Relaxed structures from a DFT study of Br on O's site at the I2 stacking fault on (0001) in ZnO (P63mc)

They can include metastable forms and reference structures, such as a clean host or a free molecule. Learned potentials proposed many of the starting structures, and made any amorphous part.

A guest at one site (BrO119Zn120, charge +1), relaxed in r2SCAN:
240
Lattice="9.7068 -5.6042 0 0 11.2085 0 -1.6178 -0.934 26.0828" pbc="T T T"
Zn 4.853 -2.803 0.023
Zn 8.089 -2.802 0.018
Zn 0.001 0 0.023
Zn 3.234 0.002 0.012
Zn 6.473 0.002 0.011
Zn 1.619 2.799 0.012
Zn 4.853 2.802 0.011
Zn 8.088 2.799 0.011
Zn -0.001 5.605 0.023
Zn 3.239 5.605 0.011
Zn 6.468 5.604 0.011
Zn 1.618 8.406 0.018
O 4.853 -2.803 1.987
O 8.09 -2.802 1.984
O 0 0 1.988
O 3.235 0.001 1.98
O 6.472 0 1.979
O 1.618 2.801 1.98
O 4.853 2.802 1.979
O 8.088 2.801 1.978
O 0 5.604 1.987
O 3.237 5.605 1.979
O 6.47 5.604 1.979
O 1.618 8.407 1.984
Zn 6.472 -3.738 2.611
Zn 1.619 -0.934 2.614
Zn 4.854 -0.932 2.61
Zn 8.088 -0.934 2.614
Zn 0.001 1.869 2.614
Zn 3.236 1.868 2.611
Zn 6.471 1.868 2.61
Zn 1.62 4.669 2.61
Zn 4.853 4.67 2.61
Zn 8.087 4.669 2.61
Zn -0.001 7.474 2.611
Zn 3.235 7.471 2.614
O 6.472 -3.737 4.581
O 1.618 -0.934 4.585
O 4.855 -0.933 4.582
O 8.09 -0.935 4.584
O 0 1.868 4.585
O 3.236 1.868 4.582
O 6.472 1.867 4.582
O 1.619 4.671 4.582
O 4.853 4.671 4.582
O 8.088 4.669 4.582
O 0 7.473 4.581
O 3.236 7.473 4.584
Zn 4.855 -2.802 5.204
Zn 8.088 -2.803 5.206
Zn -0.002 -0.001 5.206
Zn 3.236 0 5.205
Zn 6.472 0 5.207
Zn 1.618 2.803 5.205
Zn 4.854 2.803 5.204
Zn 8.09 2.801 5.205
Zn 0.001 5.606 5.204
Zn 3.236 5.605 5.207
Zn 6.471 5.605 5.205
Zn 1.616 8.406 5.206
O 4.857 -2.803 7.179
O 8.086 -2.805 7.181
O -0.004 -0.002 7.182
O 3.236 -0.001 7.181
O 6.475 -0.002 7.183
O 1.617 2.803 7.181
O 4.855 2.803 7.18
O 8.091 2.799 7.18
O 0.001 5.608 7.179
O 3.236 5.608 7.183
O 6.47 5.608 7.18
O 1.614 8.405 7.181
Zn 6.471 -3.736 7.809
Zn 1.616 -0.936 7.794
Zn 4.855 -0.936 7.794
Zn 8.096 -0.938 7.795
Zn -0.002 1.867 7.794
Zn 3.236 1.868 7.792
Zn 6.474 1.868 7.794
Zn 1.617 4.673 7.794
Zn 4.854 4.672 7.794
Zn 8.082 4.666 7.795
Zn 0 7.472 7.809
Zn 3.236 7.48 7.795
O 6.471 -3.736 9.79
O 1.613 -0.933 9.774
O 4.859 -0.933 9.774
O 8.108 -0.945 9.773
O -0.001 1.864 9.773
O 3.236 1.868 9.772
O 6.473 1.864 9.774
O 1.621 4.674 9.774
O 4.851 4.674 9.774
O 8.07 4.659 9.773
O 0 7.472 9.79
O 3.236 7.494 9.773
Zn 4.856 -2.796 10.405
Zn 8.094 -2.807 10.405
Zn -0.018 -0.01 10.365
Zn 3.236 -0.004 10.373
Zn 6.49 -0.01 10.365
Zn 1.615 2.804 10.373
Zn 4.857 2.804 10.373
Zn 8.085 2.797 10.405
Zn 0.007 5.603 10.405
Zn 3.236 5.625 10.365
Zn 6.465 5.603 10.405
Zn 1.616 8.413 10.405
O 4.855 -2.786 12.395
O 8.103 -2.812 12.394
O -0.039 -0.023 12.351
O 3.236 0.003 12.368
O 6.511 -0.023 12.351
O 1.62 2.801 12.368
O 4.851 2.801 12.368
O 8.076 2.793 12.395
O 0.015 5.597 12.395
O 3.236 5.65 12.351
O 6.457 5.597 12.395
O 1.617 8.423 12.394
Zn 1.573 0.908 12.901
Zn 4.899 0.908 12.901
Zn 3.236 3.788 12.901
Zn 8.076 -4.68 13.007
Zn 3.236 -1.858 13.016
Zn 6.486 -1.875 13.007
Zn 8.103 0.924 13.007
Zn 0.009 3.731 13.016
Zn 6.463 3.731 13.016
Zn 1.62 6.555 13.007
Zn 4.852 6.555 13.007
Zn -0.015 9.334 13.007
O 1.575 0.909 14.907
O 4.896 0.909 14.907
O 3.236 3.785 14.907
O 8.084 -4.684 14.996
O 6.485 -1.866 14.996
O 3.235 -1.847 15.012
O 8.094 0.921 14.996
O 0.019 3.725 15.012
O 6.452 3.725 15.012
O 1.627 6.549 14.996
O 4.844 6.549 14.996
O -0.014 9.343 14.996
Zn 3.236 1.868 15.099
Zn 6.471 -3.736 15.596
Zn 1.603 -0.934 15.613
Zn 4.868 -0.934 15.613
Zn 8.104 -0.943 15.624
Zn -0.007 1.855 15.613
Zn 6.479 1.855 15.613
Zn 1.625 4.683 15.613
Zn 4.846 4.683 15.613
Zn 8.074 4.661 15.624
Zn 0 7.472 15.596
Zn 3.236 7.489 15.624
O 6.471 -3.736 17.578
O 1.573 -0.996 17.606
O 4.898 -0.996 17.606
O 8.108 -0.945 17.611
O -0.076 1.86 17.605
Br 3.235 1.868 17.58
O 6.547 1.86 17.606
O 1.587 4.74 17.606
O 4.884 4.74 17.606
O 8.07 4.659 17.611
O 0 7.472 17.578
O 3.235 7.494 17.611
Zn 8.017 -4.697 18.253
Zn 6.53 -1.918 18.253
Zn 3.235 -1.849 18.251
Zn 8.161 0.908 18.253
Zn 0.016 3.726 18.251
Zn 6.455 3.726 18.251
Zn 1.604 6.613 18.253
Zn 4.867 6.613 18.253
Zn -0.059 9.291 18.253
Zn 1.233 0.712 18.422
Zn 5.238 0.712 18.422
Zn 3.236 4.18 18.422
O 8.085 -4.672 20.225
O 3.236 -1.864 20.226
O 6.474 -1.871 20.225
O 8.093 0.933 20.225
O 0.004 3.734 20.226
O 6.467 3.734 20.226
O 1.617 6.542 20.225
O 4.854 6.542 20.225
O -0.003 9.338 20.225
O 1.581 0.913 20.304
O 4.89 0.913 20.304
O 3.236 3.778 20.304
Zn 6.471 -3.736 20.885
Zn 1.618 -0.977 20.922
Zn 4.853 -0.977 20.922
Zn 8.089 -0.934 20.875
Zn -0.037 1.889 20.922
Zn 3.236 1.868 20.857
Zn 6.508 1.889 20.922
Zn 1.581 4.691 20.922
Zn 4.89 4.691 20.922
Zn 8.089 4.67 20.874
Zn 0 7.472 20.885
Zn 3.236 7.472 20.875
O 6.471 -3.736 22.846
O 8.089 -0.934 22.84
O 3.235 1.868 22.826
O 8.089 4.67 22.84
O 0 7.472 22.846
O 3.236 7.472 22.84
O 1.618 -0.944 22.873
O 4.853 -0.944 22.872
O -0.008 1.872 22.873
O 6.479 1.872 22.873
O 1.61 4.675 22.873
O 4.861 4.675 22.873
Zn 8.082 -4.677 23.5
Zn 3.236 -1.878 23.511
Zn 6.48 -1.871 23.5
Zn 1.621 0.936 23.486
Zn 4.85 0.936 23.486
Zn 8.096 0.927 23.5
Zn -0.008 3.741 23.511
Zn 3.235 3.732 23.486
Zn 6.479 3.741 23.511
Zn 1.62 6.548 23.5
Zn 4.851 6.548 23.5
Zn -0.009 9.337 23.5
O 8.087 -4.673 25.462
O 3.236 -1.87 25.47
O 6.474 -1.869 25.462
O 1.619 0.935 25.453
O 4.852 0.935 25.452
O 8.091 0.932 25.462
O -0.002 3.737 25.47
O 3.236 3.734 25.452
O 6.473 3.737 25.47
O 1.619 6.541 25.462
O 4.853 6.541 25.462
O -0.003 9.34 25.462

A guest at one site (BrO119Zn120, charge +1), relaxed in r2SCAN:
240
Lattice="9.7068 -5.6042 0 0 11.2085 0 -1.6178 -0.934 26.0828" pbc="T T T"
Br 0 0 1.886
O 6.471 0 1.926
O 3.236 5.605 1.926
O 4.871 -2.812 1.954
O 8.057 -2.733 1.951
O 3.312 -0.006 1.951
O 8.046 2.74 1.951
O 4.836 2.792 1.954
O 1.65 2.871 1.951
O 0 5.625 1.954
O 6.396 5.598 1.951
O 1.662 8.344 1.951
Zn 6.486 -3.744 2.596
Zn 4.924 -0.96 2.598
Zn 8.077 -0.86 2.598
Zn 6.414 1.821 2.598
Zn 3.221 1.86 2.596
Zn 4.784 4.645 2.598
Zn 1.631 4.744 2.598
Zn 3.293 7.425 2.598
Zn 0 7.489 2.596
Zn 1.991 -1.149 2.76
Zn 0 2.299 2.76
Zn 7.716 4.455 2.76
O 6.475 -3.738 4.571
O 1.653 -0.953 4.645
O 4.858 -0.935 4.571
O 8.089 -0.929 4.571
O 0.001 1.909 4.645
O 3.232 1.867 4.571
O 6.469 1.866 4.571
O 1.619 4.675 4.571
O 4.85 4.669 4.571
O 8.055 4.651 4.645
O 0 7.477 4.571
O 3.239 7.471 4.571
Zn 4.854 -2.802 5.22
Zn 0 0.001 5.2
Zn 6.472 0.001 5.23
Zn 4.854 2.803 5.22
Zn 0.001 5.605 5.22
Zn 3.236 5.605 5.23
Zn 8.054 -2.781 5.264
Zn 3.272 0.021 5.264
Zn 1.654 2.823 5.264
Zn 8.09 2.762 5.264
Zn 6.436 5.625 5.264
Zn 1.618 8.366 5.264
O 4.854 -2.801 7.186
O 8.082 -2.797 7.216
O 0 0.001 7.17
O 3.244 0.005 7.216
O 6.472 0.001 7.192
O 1.626 2.808 7.216
O 4.854 2.803 7.186
O 8.089 2.794 7.216
O 0.001 5.605 7.186
O 3.236 5.605 7.192
O 6.464 5.609 7.216
O 1.618 8.398 7.216
Zn 1.614 -0.931 7.83
Zn 4.861 -0.939 7.845
Zn 8.092 -0.924 7.845
Zn 0.001 1.864 7.83
Zn 6.463 1.866 7.845
Zn 1.616 4.68 7.845
Zn 4.847 4.665 7.845
Zn 8.093 4.673 7.831
Zn 3.245 7.47 7.845
Zn 6.464 -3.731 7.855
Zn 3.244 1.873 7.854
Zn 0 7.464 7.855
O 6.47 -3.735 9.815
O 1.617 -0.932 9.797
O 4.857 -0.935 9.808
O 8.091 -0.931 9.807
O 0.001 1.867 9.797
O 3.239 1.87 9.814
O 6.47 1.868 9.808
O 1.618 4.674 9.808
O 4.852 4.669 9.808
O 8.091 4.672 9.798
O 0 7.471 9.815
O 3.239 7.473 9.807
Zn 8.093 -2.802 10.44
Zn 0.001 0.001 10.44
Zn 3.235 -0.001 10.44
Zn 6.473 0.001 10.447
Zn 1.616 2.803 10.44
Zn 8.088 2.806 10.442
Zn 3.237 5.606 10.447
Zn 6.474 5.602 10.442
Zn 1.62 8.41 10.44
Zn 4.853 -2.801 10.451
Zn 4.856 2.804 10.452
Zn 0 5.604 10.451
O 4.853 -2.802 12.421
O 8.091 -2.804 12.413
O 0.001 0.001 12.413
O 3.236 0.001 12.413
O 6.473 0 12.418
O 1.619 2.802 12.413
O 4.856 2.804 12.422
O 8.089 2.804 12.415
O -0.001 5.604 12.421
O 3.236 5.606 12.418
O 6.473 5.604 12.415
O 1.617 8.409 12.413
Zn 8.09 -4.671 13.048
Zn 3.234 -1.866 13.047
Zn 6.474 -1.87 13.046
Zn 1.618 0.934 13.046
Zn 4.854 0.934 13.046
Zn 0.001 3.734 13.047
Zn 3.235 3.737 13.046
Zn 1.617 6.542 13.046
Zn 0 9.342 13.048
Zn 8.089 0.937 13.05
Zn 6.474 3.738 13.053
Zn 4.856 6.537 13.05
O 8.09 -4.673 15.025
O 3.234 -1.866 15.023
O 6.472 -1.871 15.023
O 1.616 0.933 15.024
O 4.856 0.935 15.023
O 8.089 0.937 15.027
O 0.001 3.734 15.023
O 3.237 3.738 15.023
O 6.474 3.738 15.029
O 1.616 6.541 15.023
O 4.856 6.537 15.027
O -0.002 9.342 15.025
Zn 4.855 -0.934 15.642
Zn 8.09 -0.934 15.64
Zn 3.236 1.869 15.64
Zn 1.618 4.671 15.642
Zn 3.236 7.473 15.64
Zn 6.475 -3.737 15.652
Zn 1.616 -0.935 15.651
Zn -0.001 1.867 15.651
Zn 6.471 1.87 15.652
Zn 4.855 4.669 15.652
Zn 8.09 4.671 15.659
Zn 0.001 7.476 15.652
O 6.476 -3.737 17.629
O 1.615 -0.938 17.628
O 4.854 -0.934 17.617
O 8.089 -0.934 17.615
O -0.004 1.867 17.628
O 3.236 1.868 17.614
O 6.469 1.872 17.63
O 1.618 4.67 17.617
O 4.856 4.666 17.63
O 8.09 4.67 17.638
O 0.002 7.477 17.629
O 3.235 7.473 17.615
Zn 3.239 -1.871 18.236
Zn 6.472 -1.864 18.236
Zn 1.621 0.936 18.23
Zn 4.849 0.932 18.236
Zn 8.089 0.931 18.23
Zn 0 3.741 18.236
Zn 3.232 3.733 18.236
Zn 1.622 6.537 18.236
Zn 4.851 6.54 18.23
Zn 8.09 -4.671 18.257
Zn 6.473 3.737 18.257
Zn -0.001 9.341 18.257
O 8.089 -4.673 20.246
O 3.243 -1.873 20.214
O 6.472 -1.859 20.214
O 1.625 0.938 20.207
O 4.845 0.93 20.214
O 8.089 0.926 20.207
O 0 3.745 20.214
O 3.228 3.731 20.214
O 6.474 3.738 20.246
O 1.626 6.535 20.214
O 4.847 6.542 20.207
O -0.002 9.342 20.246
Zn 6.456 -3.725 20.814
Zn 1.635 -0.925 20.814
Zn 4.854 -0.934 20.839
Zn 8.089 -0.935 20.841
Zn 6.47 1.849 20.813
Zn 0.016 1.879 20.814
Zn 3.237 1.869 20.842
Zn 1.618 4.67 20.839
Zn 4.836 4.679 20.813
Zn 0.002 7.453 20.814
Zn 3.235 7.473 20.841
Zn 8.089 4.67 20.863
O 6.441 -3.718 22.796
O 1.649 -0.917 22.796
O 4.854 -0.934 22.82
O 8.089 -0.937 22.823
O 6.47 1.833 22.796
O 0.03 1.887 22.796
O 3.238 1.869 22.824
O 1.618 4.67 22.82
O 4.822 4.687 22.796
O 0.001 7.437 22.796
O 3.233 7.474 22.823
O 8.089 4.67 22.887
Zn 8.089 -4.593 23.336
Zn 6.404 3.697 23.335
Zn 0.067 9.302 23.336
Zn 3.245 -1.871 23.441
Zn 6.469 -1.858 23.441
Zn 1.623 0.937 23.447
Zn 4.846 0.927 23.441
Zn 8.089 0.928 23.447
Zn 0.002 3.746 23.441
Zn 3.226 3.733 23.441
Zn 1.625 6.531 23.441
Zn 4.848 6.541 23.447
O 8.089 -4.61 25.334
O 6.419 3.706 25.334
O 0.052 9.311 25.334
O 3.241 -1.878 25.424
O 6.478 -1.859 25.424
O 1.603 0.925 25.435
O 4.843 0.935 25.424
O 8.089 0.952 25.435
O -0.006 3.745 25.424
O 3.231 3.727 25.424
O 1.629 6.539 25.424
O 4.869 6.529 25.435
Zn 8.089 4.67 25.454
Zn 6.478 -3.725 26.043
Zn 1.624 -0.945 26.043
Zn 4.854 -0.934 26.027
Zn 8.089 -0.921 26.05
Zn -0.006 1.879 26.043
Zn 6.459 1.868 26.043
Zn 1.618 4.67 26.027
Zn 4.848 4.66 26.043
Zn 0.013 7.473 26.043
Zn 3.247 7.466 26.05
Zn 3.225 1.862 26.05

A guest at one site (BrO119Zn120, charge +1), relaxed in r2SCAN:
240
Lattice="9.7068 -5.6042 0 0 11.2085 0 -1.6178 -0.934 26.0828" pbc="T T T"
Zn 3.235 -0.431 0.153
Zn 1.245 3.017 0.153
Zn 5.226 3.017 0.153
O 4.854 -2.806 1.965
O 8.085 -2.801 1.965
O 0.004 0.002 1.964
O 3.235 -0.04 2.038
O 6.467 0.002 1.964
O 1.583 2.822 2.038
O 4.888 2.822 2.038
O 8.093 2.804 1.965
O -0.003 5.607 1.965
O 3.235 5.6 1.964
O 6.474 5.607 1.965
O 1.617 8.402 1.964
Zn 6.471 -3.736 2.623
Zn 8.088 -0.934 2.614
Zn 3.235 1.868 2.593
Zn 8.089 4.67 2.614
Zn 0 7.472 2.623
Zn 3.235 7.472 2.614
Zn 1.582 -0.955 2.657
Zn 4.889 -0.955 2.658
Zn -0.036 1.847 2.657
Zn 6.506 1.847 2.658
Zn 1.618 4.711 2.657
Zn 4.853 4.711 2.658
O 6.471 -3.736 4.585
O 1.61 -0.939 4.609
O 4.861 -0.938 4.609
O 8.089 -0.934 4.58
O -0.008 1.864 4.609
O 3.236 1.868 4.563
O 6.479 1.864 4.61
O 1.618 4.679 4.609
O 4.854 4.679 4.61
O 8.089 4.671 4.579
O 0 7.472 4.585
O 3.235 7.472 4.579
Zn 4.851 -2.811 5.238
Zn 8.082 -2.796 5.238
Zn -0.007 -0.004 5.248
Zn 3.235 0.005 5.223
Zn 6.479 -0.004 5.248
Zn 1.622 2.8 5.223
Zn 4.849 2.8 5.223
Zn 8.096 2.808 5.238
Zn -0.009 5.607 5.238
Zn 3.235 5.613 5.248
Zn 6.48 5.607 5.238
Zn 1.62 8.398 5.238
O 4.852 -2.804 7.201
O 8.087 -2.8 7.201
O -0.001 -0.001 7.208
O 3.235 0.002 7.19
O 6.472 -0.001 7.208
O 1.619 2.801 7.19
O 4.851 2.801 7.19
O 8.091 2.805 7.2
O -0.003 5.605 7.2
O 3.235 5.606 7.208
O 6.474 5.605 7.2
O 1.618 8.404 7.201
Zn 6.471 -3.736 7.838
Zn 1.621 -0.934 7.834
Zn 4.849 -0.934 7.832
Zn 8.089 -0.935 7.842
Zn 0.002 1.871 7.834
Zn 3.235 1.868 7.833
Zn 6.47 1.871 7.831
Zn 1.616 4.667 7.832
Zn 4.855 4.668 7.831
Zn 8.089 4.67 7.844
Zn 0 7.472 7.838
Zn 3.235 7.473 7.842
O 6.47 -3.734 9.805
O 1.619 -0.933 9.802
O 4.85 -0.932 9.801
O 8.088 -0.934 9.808
O 0.001 1.869 9.802
O 3.235 1.868 9.801
O 6.472 1.87 9.799
O 1.618 4.667 9.801
O 4.856 4.67 9.799
O 8.091 4.671 9.809
O 0.001 7.471 9.805
O 3.235 7.472 9.808
Zn 4.852 -2.8 10.434
Zn 8.09 -2.803 10.434
Zn 0.003 0.002 10.437
Zn 3.235 0.001 10.438
Zn 6.468 0.002 10.43
Zn 1.618 2.801 10.438
Zn 4.853 2.802 10.431
Zn 8.09 2.802 10.434
Zn 0.001 5.602 10.434
Zn 3.236 5.601 10.43
Zn 6.471 5.606 10.434
Zn 1.617 8.408 10.434
O 4.85 -2.8 12.41
O 8.09 -2.803 12.41
O 0.002 0.001 12.415
O 3.234 0.001 12.415
O 6.468 0.003 12.407
O 1.618 2.8 12.415
O 4.853 2.802 12.407
O 8.092 2.803 12.41
O 0 5.6 12.41
O 3.236 5.6 12.407
O 6.473 5.607 12.41
O 1.617 8.407 12.41
Zn 8.09 -4.669 13.039
Zn 3.233 -1.867 13.04
Zn 6.471 -1.867 13.027
Zn 1.618 0.934 13.048
Zn 4.852 0.936 13.039
Zn 8.089 0.933 13.03
Zn -0.001 3.733 13.04
Zn 3.237 3.734 13.039
Zn 6.472 3.736 13.027
Zn 1.619 6.537 13.027
Zn 4.852 6.539 13.03
Zn 0.002 9.341 13.039
O 8.091 -4.666 15.022
O 3.231 -1.867 15.022
O 6.471 -1.868 15.007
O 1.618 0.934 15.031
O 4.851 0.938 15.021
O 8.089 0.934 15.01
O -0.002 3.732 15.022
O 3.238 3.732 15.021
O 6.471 3.736 15.007
O 1.618 6.538 15.007
O 4.853 6.538 15.01
O 0.004 9.341 15.022
Zn 6.467 -3.733 15.629
Zn 4.856 -0.935 15.623
Zn 8.084 -0.933 15.629
Zn 6.475 1.871 15.629
Zn 1.618 4.673 15.623
Zn 4.858 4.672 15.629
Zn 8.086 4.669 15.624
Zn 0.001 7.467 15.629
Zn 3.235 7.468 15.629
Zn 1.617 -0.933 15.651
Zn 0.001 1.867 15.651
Zn 3.234 1.868 15.651
O 6.463 -3.731 17.607
O 1.617 -0.931 17.64
O 4.86 -0.938 17.601
O 8.08 -0.93 17.608
O 0.002 1.867 17.64
O 3.233 1.867 17.64
O 6.478 1.873 17.607
O 1.618 4.678 17.601
O 4.861 4.674 17.607
O 8.082 4.666 17.601
O 0 7.463 17.607
O 3.234 7.463 17.608
Zn 8.071 -4.679 18.207
Zn 3.251 -1.879 18.207
Zn 6.472 -1.869 18.235
Zn 4.87 0.926 18.207
Zn 8.089 0.934 18.232
Zn 6.47 3.735 18.235
Zn -0.002 3.755 18.207
Zn 3.237 3.755 18.207
Zn 1.617 6.539 18.235
Zn 4.853 6.538 18.232
Zn -0.016 9.329 18.207
Zn 1.618 0.934 18.257
O 8.057 -4.687 20.189
O 3.266 -1.887 20.189
O 6.473 -1.869 20.217
O 4.884 0.917 20.189
O 8.089 0.934 20.213
O 6.469 3.735 20.217
O -0.001 3.772 20.189
O 3.236 3.772 20.189
O 1.618 6.541 20.217
O 4.853 6.538 20.213
O -0.03 9.322 20.189
O 1.618 0.934 20.281
Zn 1.618 -1.012 20.729
Zn -0.068 1.907 20.729
Zn 3.303 1.907 20.729
Zn 6.461 -3.733 20.835
Zn 4.858 -0.937 20.841
Zn 8.081 -0.927 20.835
Zn 6.481 1.871 20.835
Zn 1.618 4.676 20.841
Zn 4.861 4.677 20.835
Zn 8.084 4.667 20.841
Zn -0.002 7.462 20.835
Zn 3.238 7.462 20.835
O 1.618 -0.994 22.728
O -0.052 1.898 22.728
O 3.287 1.898 22.728
O 6.466 -3.726 22.817
O 4.838 -0.925 22.829
O 8.078 -0.935 22.817
Zn 1.618 0.934 22.847
O 6.476 1.878 22.817
O 1.618 4.652 22.829
O 4.864 4.669 22.817
O 8.104 4.679 22.829
O 0.006 7.463 22.817
O 3.229 7.463 22.817
Zn 8.083 -4.659 23.436
Zn 3.229 -1.879 23.436
Zn 6.46 -1.862 23.444
Zn 4.859 0.945 23.437
Zn 8.089 0.934 23.421
Zn -0.013 3.736 23.436
Zn 3.248 3.736 23.437
Zn 6.482 3.742 23.444
Zn 1.618 6.526 23.443
Zn 4.853 6.538 23.421
Zn 0.006 9.33 23.436
O 8.013 -4.663 25.427
O 3.268 -1.937 25.427
O 6.453 -1.858 25.43
Br 1.618 0.934 25.362
O 4.929 0.941 25.427
O 8.089 0.934 25.402
O 6.489 3.746 25.43
O -0.044 3.798 25.427
O 3.279 3.798 25.427
O 1.618 6.518 25.43
O 4.853 6.538 25.402
O -0.032 9.271 25.427
Zn 6.401 -3.71 26.074
Zn -1.603 -0.926 26.072
Zn 4.839 -0.926 26.072
Zn 8.031 -0.886 26.075
Zn 6.541 1.894 26.075
Zn 1.618 4.653 26.072
Zn 4.911 4.718 26.075
Zn -0.013 7.399 26.074
Zn 3.248 7.399 26.075
